Relaxed structures from a DFT study of Na on Zn's site at the coherent twin boundary on (111) in ZnTe (F-43m)

They can include metastable forms and reference structures, such as a clean host or a free molecule. Learned potentials proposed many of the starting structures, and made any amorphous part.

A guest at one site (NaTe120Zn119, charge -1), relaxed in r2SCAN:
240
Lattice="12.9704 -7.4884 0 0 14.9769 0 0 0 35.3345" pbc="T T T"
Te 6.472 -3.738 2.626
Te 10.774 -3.724 2.578
Te 0.009 0.005 2.626
Te 4.315 0.005 2.626
Te 8.635 0.008 2.626
Te 2.162 3.734 2.626
Te 6.521 3.764 2.578
Te 10.822 3.751 2.626
Te -0.001 7.473 2.626
Te 4.325 7.473 2.626
Te 8.66 7.497 2.626
Te 2.162 11.192 2.578
Zn 8.638 -4.981 3.509
Zn 12.924 -4.965 3.492
Zn 6.469 -1.239 3.526
Zn 10.795 -1.246 3.509
Zn 4.37 2.523 3.492
Zn 8.656 2.507 3.509
Zn 2.162 6.222 3.526
Zn 6.5 6.242 3.509
Zn 10.825 6.25 3.526
Zn 0.005 9.971 3.509
Zn 4.319 9.971 3.509
Zn 2.162 13.674 3.492
Te 12.809 -4.899 6.08
Te 4.486 2.59 6.08
Te 2.162 13.542 6.08
Te 6.465 -1.237 6.168
Te 10.77 -1.219 6.151
Te 12.965 2.447 6.151
Te 8.692 2.515 6.151
Te 2.162 6.217 6.168
Te 6.525 6.27 6.151
Te 10.829 6.252 6.168
Te 4.329 9.935 6.151
Te 8.602 10.004 6.151
Zn 10.773 -6.201 7.02
Zn 8.625 -2.483 7.036
Zn 12.919 -2.485 7.02
Zn 10.809 1.248 7.047
Zn 6.521 1.287 7.02
Zn 4.375 5.004 7.02
Zn 8.67 5.005 7.036
Zn 2.162 8.711 7.036
Zn 6.485 8.736 7.047
Zn 0.016 12.43 7.02
Zn 4.308 12.43 7.02
Na 2.162 1.248 7.097
Te 10.815 -6.231 9.698
Te 8.644 -2.495 9.702
Te 12.965 -2.506 9.698
Te 10.809 1.248 9.709
Te 6.48 1.258 9.698
Te 4.329 4.982 9.698
Te 8.65 4.994 9.702
Te 2.162 8.733 9.702
Te 6.485 8.736 9.709
Te 0.011 12.481 9.698
Te 4.312 12.481 9.698
Te 2.162 1.248 9.961
Zn 8.655 -4.995 10.58
Zn 10.815 -1.254 10.58
Zn 6.475 -1.243 10.569
Zn 8.639 2.493 10.58
Zn 2.162 6.229 10.569
Zn 6.479 6.235 10.58
Zn 10.818 6.246 10.569
Zn 0.002 9.992 10.58
Zn 4.322 9.993 10.58
Zn 12.965 -4.989 10.652
Zn 4.329 2.499 10.652
Zn 2.162 13.723 10.652
Te 8.643 -4.986 13.239
Te 6.48 -1.245 13.231
Te 10.802 -1.247 13.239
Te 8.651 2.502 13.239
Te 2.162 6.234 13.231
Te 6.493 6.241 13.239
Te 10.815 6.244 13.231
Te 0.003 9.978 13.239
Te 4.321 9.978 13.239
Te 12.942 -4.976 13.302
Te 4.353 2.513 13.302
Te 2.162 13.695 13.302
Zn 6.479 -3.741 14.109
Zn 10.786 -3.731 14.15
Zn 0.002 0.001 14.127
Zn 4.322 0.001 14.127
Zn 8.641 0.004 14.109
Zn 2.162 3.742 14.127
Zn 10.816 3.748 14.109
Zn 6.508 3.757 14.15
Zn 0 7.481 14.109
Zn 4.324 7.481 14.109
Zn 8.654 7.493 14.109
Zn 2.162 11.207 14.15
Te 6.482 -3.743 16.768
Te 10.796 -3.737 16.798
Te 4.326 -0.002 16.784
Te 8.644 0.002 16.768
Te 2.162 3.747 16.784
Te 10.812 3.746 16.768
Te 6.498 3.752 16.798
Te 0 7.485 16.768
Te 4.324 7.485 16.768
Te 8.65 7.491 16.768
Te 12.968 7.487 16.784
Te 2.162 11.218 16.798
Zn 10.809 1.248 17.643
Zn 6.485 8.737 17.643
Zn 10.807 -6.239 17.655
Zn 8.634 -2.489 17.659
Zn 12.969 -2.495 17.655
Zn 2.162 1.248 17.653
Zn 6.487 1.249 17.656
Zn 4.325 4.993 17.656
Zn 8.66 5 17.659
Zn 2.162 8.722 17.659
Zn 0 12.479 17.655
Zn 4.324 12.479 17.655
Te 10.807 -6.24 20.307
Te 4.324 -2.498 20.307
Te 8.642 -2.493 20.309
Te 2.162 1.248 20.305
Te 6.487 1.248 20.307
Te 10.809 1.248 20.297
Te -0.001 4.994 20.307
Te 4.325 4.994 20.307
Te 8.653 4.996 20.309
Te 2.162 8.73 20.309
Te 6.485 8.737 20.297
Te 0 12.479 20.307
Zn 8.645 -4.991 21.182
Zn 2.162 -1.249 21.182
Zn 6.482 -1.246 21.189
Zn 10.807 -1.246 21.182
Zn 0 2.497 21.182
Zn 4.324 2.497 21.182
Zn 8.649 2.497 21.182
Zn 2.162 6.237 21.189
Zn 6.487 6.242 21.182
Zn 10.812 6.242 21.189
Zn 0 9.982 21.182
Zn 4.324 9.982 21.182
Te 8.646 -4.992 23.829
Te 2.162 -1.249 23.83
Te 6.484 -1.247 23.835
Te 10.808 -1.248 23.829
Te -0.001 2.497 23.83
Te 4.324 2.497 23.83
Te 8.648 2.497 23.829
Te 2.162 6.239 23.835
Te 6.486 6.241 23.829
Te 10.81 6.241 23.834
Te 0 9.984 23.829
Te 4.324 9.984 23.829
Zn 6.484 -3.745 24.718
Zn 10.808 -3.744 24.718
Zn 0.002 0.001 24.717
Zn 4.322 0.001 24.717
Zn 8.647 0.001 24.718
Zn 2.162 3.742 24.717
Zn 6.486 3.745 24.718
Zn 10.809 3.743 24.718
Zn -0.001 7.488 24.718
Zn 4.325 7.488 24.718
Zn 8.647 7.49 24.718
Zn 2.162 11.232 24.718
Te 6.485 -3.745 27.371
Te 10.808 -3.744 27.372
Te 0.002 0.001 27.37
Te 4.322 0.001 27.37
Te 8.648 0.001 27.371
Te 2.162 3.742 27.37
Te 6.486 3.745 27.372
Te 10.809 3.744 27.371
Te 0 7.489 27.371
Te 4.325 7.489 27.371
Te 8.647 7.489 27.371
Te 2.162 11.232 27.372
Zn 8.647 -4.992 28.263
Zn 2.162 -1.248 28.262
Zn 6.484 -1.247 28.255
Zn 10.809 -1.247 28.263
Zn 0 2.496 28.262
Zn 4.324 2.496 28.262
Zn 8.648 2.496 28.263
Zn 2.162 6.238 28.255
Zn 6.486 6.241 28.263
Zn 10.811 6.242 28.255
Zn 0 9.984 28.263
Zn 4.324 9.984 28.263
Te 8.646 -4.992 30.902
Te 2.162 -1.247 30.9
Te 6.481 -1.245 30.892
Te 10.808 -1.247 30.902
Te 0.001 2.496 30.9
Te 4.323 2.496 30.9
Te 8.648 2.497 30.902
Te 2.162 6.235 30.892
Te 6.486 6.241 30.902
Te 10.814 6.243 30.892
Te 0 9.983 30.902
Te 4.324 9.983 30.902
Zn 10.809 -6.24 31.787
Zn 4.324 -2.496 31.787
Zn 8.64 -2.492 31.779
Zn 2.162 1.248 31.794
Zn 6.485 1.248 31.787
Zn 10.809 1.248 31.795
Zn 0.001 4.992 31.787
Zn 4.323 4.992 31.787
Zn 8.655 4.997 31.779
Zn 2.162 8.728 31.779
Zn 6.485 8.737 31.795
Zn 0 12.481 31.787
Te 10.812 -6.238 34.423
Te 4.32 -2.495 34.423
Te 8.629 -2.486 34.414
Te 2.162 1.248 34.431
Te 10.809 1.248 34.435
Te 6.483 1.251 34.423
Te -0.001 4.988 34.423
Te 4.325 4.988 34.423
Te 8.666 5.003 34.414
Te 2.162 8.715 34.414
Te 6.485 8.736 34.435
Te 0.004 12.482 34.423
Zn 10.788 -3.733 35.288
Zn 0 0 35.33
Zn 4.324 0 35.33
Zn 8.641 0.006 35.322
Zn 12.969 -0.009 35.322
Zn 2.162 3.744 35.33
Zn 10.817 3.747 35.322
Zn 6.506 3.756 35.288
Zn 4.325 7.48 35.322
Zn 8.654 7.494 35.322
Zn 2.162 11.209 35.288
Zn 6.477 11.235 35.322

A guest at one site (NaTe120Zn119, charge -1), relaxed in r2SCAN:
240
Lattice="12.9704 -7.4884 0 0 14.9769 0 0 0 35.3345" pbc="T T T"
Te 10.802 -3.737 2.615
Te 0.003 0.002 2.623
Te 4.324 0.006 2.63
Te 8.644 0.002 2.623
Te 12.961 0.003 2.614
Te 2.167 3.742 2.629
Te 6.48 3.742 2.63
Te 10.816 3.751 2.615
Te 4.324 7.485 2.623
Te 8.656 7.491 2.614
Te 2.164 11.224 2.615
Te 6.483 11.223 2.615
Zn 8.647 -4.992 3.51
Zn 12.962 -4.983 3.502
Zn 6.482 -1.259 3.502
Zn 10.804 -1.245 3.518
Zn 8.655 2.505 3.502
Zn 2.15 6.244 3.501
Zn 6.497 6.244 3.501
Zn 10.814 6.244 3.518
Zn 0 9.985 3.51
Zn 4.324 9.979 3.518
Zn 2.165 13.718 3.502
Zn 4.324 2.496 3.564
Te 8.647 -4.991 6.146
Te 12.952 -4.98 6.131
Te 6.484 -1.268 6.131
Te 8.665 2.508 6.131
Te 2.142 6.251 6.131
Te 6.504 6.252 6.131
Te 0 9.985 6.146
Te 2.162 13.709 6.131
Te 10.804 -1.245 6.156
Te 4.323 2.497 6.194
Te 10.813 6.244 6.156
Te 4.323 9.98 6.156
Zn 10.806 -6.235 7.049
Zn 8.644 -2.499 7.049
Zn 2.119 1.224 7.03
Zn 6.527 1.225 7.029
Zn 10.81 1.253 7.049
Zn 4.323 5.043 7.028
Zn 2.157 8.737 7.049
Zn 6.49 8.737 7.049
Zn 0.002 12.478 7.049
Zn 12.967 -2.494 7.053
Zn 8.649 4.995 7.053
Zn 4.323 12.479 7.053
Te 1.978 1.143 9.623
Te 6.668 1.142 9.623
Te 4.322 5.209 9.621
Te 4.322 -2.477 9.704
Te 8.683 -2.529 9.7
Te 10.855 1.234 9.7
Te 0.015 4.984 9.704
Te 8.63 4.984 9.704
Te 12.932 4.96 9.7
Te 10.761 8.723 9.7
Te 2.15 8.786 9.7
Te 6.496 8.787 9.7
Zn 8.647 -4.991 10.599
Zn 12.93 -5.022 10.568
Zn 6.53 -1.268 10.568
Zn 10.826 -1.258 10.577
Na 4.324 2.501 10.573
Zn 8.686 2.467 10.568
Zn 10.789 6.231 10.577
Zn 2.166 6.292 10.569
Zn 6.479 6.292 10.568
Zn -0.001 9.986 10.599
Zn 4.322 10.007 10.577
Zn 2.114 13.709 10.568
Te 8.646 -4.992 13.248
Te 2.169 -1.246 13.232
Te 6.477 -1.246 13.232
Te 10.808 -1.248 13.233
Te 0.005 2.502 13.232
Te 8.641 2.503 13.232
Te 2.159 6.233 13.232
Te 6.487 6.233 13.232
Te 10.808 6.241 13.233
Te -0.001 9.985 13.248
Te 4.323 9.985 13.233
Te 4.323 2.496 13.451
Zn 6.482 -3.734 14.11
Zn 10.818 -3.746 14.11
Zn 0.007 0.004 14.1
Zn 8.64 0.005 14.1
Zn 10.798 3.742 14.11
Zn 0.007 7.482 14.11
Zn 4.323 7.481 14.1
Zn 8.639 7.482 14.11
Zn 2.163 11.243 14.11
Zn 4.323 0.004 14.171
Zn 2.165 3.742 14.171
Zn 6.481 3.742 14.171
Te 10.805 -3.739 16.771
Te 0.003 0.002 16.763
Te 4.323 -0.03 16.823
Te 8.643 0.002 16.763
Te 12.964 0 16.771
Te 10.811 3.749 16.771
Te 2.136 3.759 16.823
Te 6.51 3.759 16.823
Te 4.323 7.484 16.763
Te 8.652 7.488 16.771
Te 2.164 11.227 16.771
Te 6.482 11.227 16.771
Zn 10.813 -6.237 17.641
Zn 8.641 -2.494 17.641
Zn 10.803 1.251 17.641
Zn 2.161 8.73 17.641
Zn 6.485 8.73 17.641
Zn 0.005 12.483 17.641
Zn 12.951 -2.486 17.677
Zn 2.163 1.249 17.654
Zn 6.483 1.249 17.654
Zn 4.323 4.99 17.654
Zn 8.665 5.003 17.677
Zn 4.323 12.459 17.677
Te 10.811 -6.239 20.299
Te 8.644 -2.496 20.299
Te 12.959 -2.49 20.326
Te 2.159 1.246 20.312
Te 6.488 1.246 20.312
Te 10.806 1.249 20.299
Te 4.324 4.995 20.312
Te 8.658 4.998 20.326
Te 2.161 8.733 20.299
Te 6.486 8.733 20.299
Te 0.003 12.481 20.299
Te 4.324 12.467 20.326
Zn 8.647 -4.993 21.175
Zn 6.485 -1.25 21.185
Zn 10.798 -1.242 21.189
Zn -0.001 2.496 21.185
Zn 4.324 2.495 21.181
Zn 8.648 2.496 21.185
Zn 2.16 6.24 21.185
Zn 6.487 6.24 21.185
Zn 10.82 6.246 21.189
Zn 0 9.984 21.175
Zn 4.324 9.971 21.189
Zn 2.162 13.727 21.185
Te 8.647 -4.993 23.828
Te 6.486 -1.25 23.836
Te 10.804 -1.246 23.838
Te -0.001 2.495 23.836
Te 4.324 2.495 23.834
Te 8.648 2.495 23.836
Te 2.161 6.24 23.836
Te 6.486 6.24 23.836
Te 10.814 6.242 23.838
Te 0 9.984 23.828
Te 4.324 9.978 23.838
Te 2.162 13.727 23.836
Zn 10.807 -3.745 24.717
Zn 0.003 0.001 24.724
Zn 4.324 -0.001 24.718
Zn 8.644 0.001 24.724
Zn 2.162 3.743 24.718
Zn 6.486 3.743 24.718
Zn 10.811 3.744 24.717
Zn -0.001 7.489 24.717
Zn 4.324 7.484 24.724
Zn 8.649 7.489 24.717
Zn 2.162 11.23 24.717
Zn 6.486 11.23 24.717
Te 6.486 -3.746 27.375
Te 10.809 -3.745 27.375
Te 0.002 -0.001 27.38
Te 4.324 -0.001 27.375
Te 8.647 -0.001 27.38
Te 2.163 3.743 27.375
Te 6.486 3.743 27.375
Te 10.81 3.743 27.375
Te 0.001 7.488 27.375
Te 4.324 7.487 27.38
Te 8.648 7.488 27.375
Te 2.162 11.231 27.375
Zn 8.648 -4.993 28.262
Zn 2.164 -1.249 28.262
Zn 6.485 -1.249 28.262
Zn 10.81 -1.249 28.262
Zn 0.001 2.496 28.262
Zn 4.324 2.495 28.263
Zn 8.648 2.496 28.262
Zn 2.162 6.239 28.263
Zn 6.487 6.239 28.263
Zn 10.809 6.239 28.262
Zn 0.001 9.984 28.262
Zn 4.324 9.984 28.262
Te 8.648 -4.993 30.904
Te 2.163 -1.248 30.904
Te 6.485 -1.248 30.904
Te 10.81 -1.25 30.905
Te 0.002 2.496 30.904
Te 4.324 2.495 30.906
Te 8.647 2.496 30.904
Te 2.162 6.238 30.904
Te 6.486 6.238 30.904
Te 10.808 6.239 30.905
Te 0.001 9.984 30.904
Te 4.324 9.985 30.905
Zn 10.81 -6.241 31.787
Zn 4.324 -2.496 31.792
Zn 8.647 -2.496 31.787
Zn 2.163 1.247 31.792
Zn 6.486 1.247 31.792
Zn 10.808 1.248 31.787
Zn 0.002 4.991 31.792
Zn 4.324 4.991 31.792
Zn 8.647 4.991 31.792
Zn 2.163 8.735 31.787
Zn 6.486 8.735 31.787
Zn 0.001 12.481 31.787
Te 10.812 -6.239 34.427
Te 4.324 -2.494 34.432
Te 8.644 -2.495 34.427
Te 2.163 1.248 34.432
Te 6.485 1.248 34.432
Te 10.806 1.25 34.427
Te 0.003 4.991 34.432
Te 4.324 4.991 34.432
Te 8.645 4.991 34.432
Te 2.162 8.733 34.427
Te 6.486 8.733 34.427
Te 0.003 12.482 34.427
Zn 10.806 -3.741 35.313
Zn 0.001 0 35.32
Zn 4.324 0.002 35.327
Zn 8.647 0 35.32
Zn 12.967 0.001 35.313
Zn 2.165 3.742 35.327
Zn 6.483 3.742 35.327
Zn 10.812 3.747 35.313
Zn 4.324 7.488 35.32
Zn 8.652 7.489 35.313
Zn 2.163 11.228 35.313
Zn 6.484 11.228 35.313

A guest at one site (NaTe120Zn119, charge -1), relaxed in r2SCAN:
240
Lattice="12.9704 -7.4884 0 0 14.9769 0 0 0 35.3345" pbc="T T T"
Te 4.324 -0.196 2.548
Te 1.993 3.842 2.549
Te 6.654 3.842 2.549
Te 10.765 -3.725 2.623
Te 0.018 0.01 2.636
Te 8.63 0.01 2.636
Te 12.932 0.028 2.623
Te 10.853 3.763 2.623
Te 4.324 7.468 2.636
Te 8.686 7.517 2.623
Te 2.156 11.185 2.623
Te 6.491 11.185 2.623
Zn 8.647 -4.992 3.51
Zn 12.934 -4.958 3.487
Zn 6.475 -1.297 3.488
Zn 10.787 -1.236 3.504
Na 4.324 2.495 3.52
Zn 8.684 2.53 3.487
Zn 2.114 6.255 3.487
Zn 6.533 6.255 3.487
Zn 10.83 6.253 3.504
Zn 0 9.984 3.51
Zn 4.324 9.96 3.504
Zn 2.172 13.68 3.487
Te 8.647 -4.992 6.162
Te 2.162 -1.24 6.155
Te 6.485 -1.24 6.155
Te 10.808 -1.248 6.161
Te 0.007 2.492 6.155
Te 8.64 2.492 6.155
Te 2.169 6.236 6.155
Te 6.479 6.236 6.155
Te 10.809 6.241 6.161
Te 0 9.985 6.162
Te 4.324 9.984 6.161
Te 4.324 2.496 6.38
Zn 10.818 -6.234 7.035
Zn 4.324 -2.488 7.033
Zn 8.637 -2.491 7.035
Zn 10.8 1.255 7.035
Zn 0.007 4.988 7.033
Zn 8.64 4.988 7.033
Zn 2.161 8.725 7.035
Zn 6.487 8.725 7.035
Zn 0.011 12.486 7.035
Zn 2.164 1.25 7.102
Zn 6.483 1.25 7.102
Zn 4.324 4.99 7.102
Te 4.324 -2.493 9.708
Te 8.648 -2.498 9.706
Te 10.811 1.248 9.706
Te 0.003 4.991 9.708
Te 8.644 4.991 9.708
Te 2.161 8.739 9.706
Te 6.486 8.739 9.706
Te 10.807 8.736 9.706
Te -0.001 12.479 9.706
Te 2.14 1.235 9.764
Te 6.507 1.235 9.764
Te 4.324 5.018 9.764
Zn 8.647 -4.992 10.585
Zn 12.957 -4.989 10.608
Zn 6.489 -1.262 10.608
Zn 10.811 -1.25 10.583
Zn 4.323 2.496 10.582
Zn 8.661 2.499 10.608
Zn 10.806 6.239 10.583
Zn 2.152 6.251 10.608
Zn 6.495 6.251 10.608
Zn 0 9.984 10.585
Zn 4.323 9.988 10.584
Zn 2.158 13.715 10.608
Te 8.647 -4.992 13.24
Te 10.807 -1.247 13.24
Te 4.324 2.496 13.246
Te 10.811 6.242 13.24
Te 0 9.985 13.24
Te 4.324 9.982 13.24
Te 12.964 -4.988 13.258
Te 6.485 -1.256 13.258
Te 8.654 2.501 13.258
Te 2.155 6.244 13.258
Te 6.493 6.244 13.258
Te 2.163 13.721 13.258
Zn 10.802 -3.74 14.126
Zn 0 0 14.121
Zn 4.324 0.002 14.124
Zn 8.647 0 14.121
Zn 12.963 0.003 14.126
Zn 2.163 3.743 14.124
Zn 6.484 3.743 14.124
Zn 10.815 3.749 14.126
Zn 4.324 7.488 14.121
Zn 8.654 7.492 14.126
Zn 2.163 11.225 14.126
Zn 6.485 11.225 14.126
Te 10.806 -3.742 16.776
Te 0 0 16.774
Te 4.324 -0.001 16.776
Te 8.647 0 16.774
Te 12.967 0.002 16.776
Te 2.161 3.744 16.776
Te 6.486 3.744 16.776
Te 10.812 3.746 16.776
Te 4.324 7.488 16.774
Te 8.65 7.49 16.776
Te 2.162 11.229 16.776
Te 6.485 11.229 16.776
Zn 10.811 -6.239 17.655
Zn 4.324 -2.498 17.651
Zn 8.645 -2.495 17.655
Zn 2.162 1.248 17.653
Zn 6.485 1.248 17.653
Zn 10.807 1.249 17.655
Zn -0.001 4.993 17.651
Zn 4.324 4.992 17.653
Zn 8.648 4.993 17.651
Zn 2.161 8.734 17.655
Zn 6.486 8.734 17.655
Zn 0.002 12.482 17.655
Te 10.809 -6.24 20.302
Te 4.324 -2.497 20.299
Te 8.646 -2.496 20.302
Te 2.162 1.248 20.301
Te 6.485 1.248 20.301
Te 10.808 1.249 20.302
Te -0.001 4.993 20.299
Te 4.324 4.992 20.301
Te 8.648 4.993 20.299
Te 2.162 8.736 20.302
Te 6.485 8.736 20.302
Te 0.001 12.481 20.302
Zn 8.647 -4.992 21.183
Zn 2.163 -1.248 21.182
Zn 6.484 -1.248 21.182
Zn 10.809 -1.248 21.183
Zn 0.001 2.497 21.182
Zn 4.324 2.496 21.182
Zn 8.647 2.497 21.182
Zn 2.161 6.239 21.182
Zn 6.486 6.239 21.182
Zn 10.809 6.24 21.183
Zn 0 9.985 21.183
Zn 4.324 9.985 21.183
Te 8.647 -4.992 23.826
Te 2.164 -1.249 23.825
Te 6.484 -1.249 23.825
Te 10.809 -1.248 23.827
Te 0 2.498 23.825
Te 4.324 2.496 23.826
Te 8.647 2.498 23.825
Te 2.16 6.239 23.825
Te 6.487 6.239 23.825
Te 10.809 6.24 23.827
Te 0 9.985 23.826
Te 4.324 9.985 23.827
Zn 6.486 -3.745 24.718
Zn 10.808 -3.744 24.718
Zn 0.002 0.001 24.711
Zn 4.323 0.001 24.718
Zn 8.645 0.001 24.711
Zn 2.162 3.744 24.718
Zn 6.485 3.744 24.718
Zn 10.81 3.744 24.718
Zn 0 7.489 24.718
Zn 4.324 7.486 24.711
Zn 8.647 7.489 24.718
Zn 2.161 11.232 24.718
Te 6.486 -3.745 27.369
Te 10.808 -3.744 27.369
Te 0.005 0.003 27.359
Te 4.324 0.001 27.368
Te 8.642 0.003 27.359
Te 2.163 3.744 27.368
Te 6.485 3.744 27.368
Te 10.81 3.745 27.369
Te -0.001 7.489 27.369
Te 4.324 7.483 27.359
Te 8.648 7.489 27.369
Te 2.162 11.232 27.369
Zn 8.647 -4.992 28.266
Zn 2.162 -1.248 28.259
Zn 6.486 -1.248 28.259
Zn 10.801 -1.243 28.25
Zn 0.001 2.496 28.259
Zn 4.324 2.496 28.266
Zn 8.647 2.496 28.259
Zn 2.162 6.24 28.259
Zn 6.485 6.24 28.259
Zn 10.817 6.245 28.25
Zn 0 9.985 28.266
Zn 4.324 9.976 28.25
Te 8.647 -4.992 30.904
Te 2.166 -1.247 30.893
Te 6.482 -1.247 30.893
Te 10.79 -1.237 30.883
Te 0.003 2.499 30.893
Te 4.324 2.496 30.901
Te 8.644 2.499 30.893
Te 2.161 6.237 30.893
Te 6.486 6.237 30.893
Te 10.828 6.251 30.883
Te 0 9.985 30.904
Te 4.324 9.963 30.883
Zn 10.815 -6.234 31.792
Zn 8.639 -2.494 31.792
Zn 12.95 -2.484 31.757
Zn 2.162 1.248 31.8
Zn 6.485 1.248 31.8
Zn 10.803 1.254 31.792
Zn 4.324 4.992 31.8
Zn 8.668 5.004 31.757
Zn 2.16 8.728 31.792
Zn 6.488 8.728 31.792
Zn 0.009 12.483 31.792
Zn 4.324 12.457 31.757
Te 10.821 -6.232 34.43
Te 8.634 -2.49 34.43
Te 12.934 -2.475 34.381
Te 2.171 1.254 34.431
Te 6.476 1.254 34.431
Te 10.797 1.257 34.43
Te 4.324 4.982 34.431
Te 8.684 5.013 34.381
Te 2.16 8.722 34.43
Te 6.487 8.722 34.43
Te 4.324 12.439 34.381
Te 0.014 12.487 34.43
Zn 10.8 -3.733 35.315
Zn 4.324 -0.056 35.295
Zn 0.016 0.009 35.328
Zn 8.632 0.009 35.328
Zn 12.956 0.002 35.315
Zn 2.113 3.773 35.296
Zn 6.534 3.773 35.296
Zn 10.818 3.756 35.315
Zn 4.324 7.471 35.328
Zn 8.661 7.49 35.315
Zn 2.167 11.219 35.315
Zn 6.48 11.22 35.315
